Relaxed surfaces of LaZr3C2N2 (R-3m)

Miller indices refer to the conventional cell with roughly a = 3.4 Å, c = 33.4 Å. A slab's termination, or an adsorbate's site, needn't be the most stable one. Unless it was free, the lattice is the bulk crystal's, which may come from another functional.

A (0001) slab (4 C, 2 La, 4 N and 6 Zr atoms), relaxed in r2SCAN:
16
Lattice="3.3645 0 0 0 5.8274 0 0 0 26.9547" pbc="T T F"
La 0 5.632 8.121
N 1.682 0.818 9.423
N 0 3.99 9.627
Zr 0 2.002 10.73
Zr 1.682 4.828 10.863
C 0 0.019 12.133
C 1.682 2.892 12.066
Zr 1.682 0.971 13.477
Zr 0 3.885 13.477
C 0 1.924 14.822
C 1.682 4.878 14.888
Zr 1.682 2.942 16.092
Zr 0 5.768 16.224
N 0 3.78 17.327
N 1.682 1.124 17.532
La 0 2.137 18.834

A (0001) slab (2 C, 1 La, 2 N and 3 Zr atoms), relaxed in r2SCAN with the first 3 atoms held:
8
Lattice="3.3645 0 0 -1.6822 2.9137 0 0 0 25.2556" pbc="T T F"
Zr 0 1.942 10.796
C 0 0 12.11
Zr 1.682 0.971 13.477
La 0 0 7.93
N 1.682 0.971 9.503
C 0 1.942 14.659
Zr 0 0 16.298
N 1.682 0.971 17.021

A (01-18) slab (10 C, 5 La, 10 N and 15 Zr atoms), relaxed in r2SCAN:
40
Lattice="3.3645 0 0 0 13.7257 0 0 0 25.5701" pbc="T T F"
La 1.682 5.582 7.796
N 0 3.57 7.94
C 0 0.302 8.036
Zr 1.682 1.916 8.091
N 0 7.446 8.096
C 0 10.675 8.088
Zr 1.682 12.329 8.142
Zr 1.682 9.064 8.208
N 1.682 1.874 10.194
Zr 0 0.262 10.369
La 0 3.873 10.386
N 1.682 5.783 10.367
Zr 0 7.359 10.431
C 1.682 9.009 10.394
C 1.682 12.363 10.381
Zr 0 10.687 10.452
N 0 0.216 12.62
Zr 1.682 12.359 12.723
La 1.682 2.18 12.785
Zr 1.682 5.726 12.847
C 0 7.36 12.775
Zr 1.682 9.043 12.785
C 0 10.725 12.795
N 0 4.144 12.95
Zr 0 7.398 15.119
Zr 0 10.726 15.139
La 0 0.486 15.184
Zr 0 4.098 15.201
C 1.682 5.722 15.189
C 1.682 9.076 15.176
N 1.682 12.302 15.203
N 1.682 2.485 15.376
Zr 1.682 5.756 17.428
Zr 1.682 9.021 17.362
Zr 1.682 2.444 17.479
C 0 4.058 17.534
C 0 7.41 17.482
N 0 10.639 17.474
N 0 0.789 17.63
La 1.682 12.504 17.774

A (0 1 -1 11) slab (20 C, 10 La, 20 N and 30 Zr atoms), relaxed in r2SCAN:
80
Lattice="6.729 0 0 1.6822 15.5616 0 0 0 26.2327" pbc="T T F"
La 6.73 0.643 7.664
N 1.558 2.103 8.3
N 5.171 2.104 8.3
Zr 3.365 3.508 8.595
Zr 6.729 3.663 8.687
C 1.707 5.179 8.796
C 5.023 5.179 8.795
Zr 3.364 6.746 9.109
Zr 6.729 6.792 9.102
C 1.679 8.426 9.253
C 5.051 8.424 9.256
Zr 3.362 9.992 9.51
Zr 6.731 10.005 9.52
N 1.682 11.623 9.582
N 5.048 11.629 9.552
La 3.39 13.563 9.755
La 6.703 13.568 9.754
N 1.681 15.521 10.068
N 5.048 15.444 10.342
Zr 1.701 1.491 10.499
Zr 5.029 1.491 10.5
C 3.364 3.122 10.745
C 6.73 3.158 10.812
Zr 1.691 4.794 11.13
Zr 5.038 4.796 11.131
C 3.365 6.443 11.342
C 6.729 6.459 11.332
Zr 1.683 8.04 11.554
Zr 5.046 8.042 11.55
N 3.367 9.65 11.589
N 6.727 9.657 11.595
La 1.683 11.583 12.053
La 5.045 11.578 12.053
N 3.349 13.482 12.332
N 6.744 13.48 12.329
Zr 5.047 15.066 12.541
Zr 1.683 15.049 12.561
C 1.678 1.117 12.804
C 5.051 1.117 12.804
Zr 3.365 2.78 13.122
Zr 6.728 2.78 13.11
C 1.687 4.443 13.429
C 5.043 4.442 13.428
Zr 3.364 6.072 13.671
Zr 6.729 6.056 13.692
N 1.698 7.639 13.901
N 5.032 7.641 13.904
La 3.363 9.538 14.179
La 6.73 9.544 14.18
N 1.68 11.472 14.644
N 5.049 11.464 14.638
Zr 3.364 13.081 14.679
Zr 6.73 13.079 14.682
C 1.682 14.679 14.891
C 5.047 14.662 14.901
Zr 1.674 0.765 15.102
Zr 5.056 0.764 15.102
C 3.364 2.402 15.421
C 6.729 2.437 15.488
Zr 1.663 4.068 15.734
Zr 5.064 4.069 15.733
N 6.728 5.677 15.89
N 3.365 5.6 16.164
La 1.656 7.558 16.477
La 5.072 7.553 16.479
N 3.365 9.499 16.651
N 6.728 9.493 16.68
Zr 1.684 11.129 16.723
Zr 5.045 11.116 16.713
C 3.368 12.695 16.98
C 6.725 12.697 16.977
Zr 5.047 14.329 17.131
Zr 1.682 14.376 17.123
C 1.658 0.38 17.437
C 5.07 0.38 17.438
Zr 3.364 1.897 17.546
Zr 6.728 2.052 17.638
N 1.806 3.457 17.933
N 4.922 3.456 17.933
La 3.364 4.917 18.568

A (01-15) slab (16 C, 8 La, 16 N and 24 Zr atoms), relaxed in r2SCAN:
64
Lattice="6.729 0 0 1.6822 12.3128 0 0 0 26.3501" pbc="T T F"
La 1.684 11.67 7.309
N 3.188 10.237 8.07
N 6.911 10.237 8.064
Zr 5.044 8.764 8.61
Zr 1.681 8.713 8.675
C 3.398 7.195 8.912
C 6.698 7.191 8.919
Zr 1.678 5.566 9.332
Zr 5.047 5.591 9.339
C 3.36 3.949 9.572
C 6.733 3.976 9.578
N 6.727 0.771 9.822
Zr 1.692 2.414 9.984
Zr 5.036 2.417 9.979
N 3.364 0.884 10.269
La 3.403 11.31 10.318
La 6.691 11.312 10.317
N 1.681 9.226 10.722
N 5.046 9.238 10.651
Zr 3.365 7.669 11.197
Zr 6.727 7.668 11.197
C 1.684 6.076 11.513
C 5.044 6.084 11.528
Zr 3.362 4.449 11.894
Zr 6.73 4.431 11.885
C 1.673 2.781 12.164
C 5.056 2.782 12.16
Zr 3.366 1.194 12.529
Zr 6.728 1.175 12.591
N 3.353 11.95 12.897
N 6.739 11.95 12.894
La 1.682 10.012 13.168
La 5.047 10.017 13.183
N 3.376 8.079 13.454
N 6.719 8.079 13.457
Zr 1.681 6.522 13.822
Zr 5.047 6.541 13.76
C 3.373 4.935 14.186
C 6.72 4.934 14.19
Zr 1.685 3.267 14.457
Zr 5.045 3.285 14.465
C 3.362 1.64 14.837
C 6.732 1.632 14.822
Zr 1.681 0.047 15.154
Zr 5.049 0.048 15.153
N 5.048 10.803 15.628
N 1.683 10.791 15.699
La 3.326 8.719 16.032
La 6.767 8.717 16.033
N 1.682 6.832 16.081
Zr 3.354 5.302 16.366
Zr 6.74 5.299 16.371
N 5.048 6.945 16.528
C 5.043 3.74 16.772
C 1.687 3.767 16.778
Zr 3.369 2.15 17.019
Zr 6.728 2.125 17.011
C 1.649 0.521 17.438
C 5.078 0.525 17.431
Zr 1.685 11.264 17.74
Zr 5.048 11.316 17.675
N 3.541 9.792 18.28
N 6.547 9.792 18.286
La 5.045 8.359 19.041
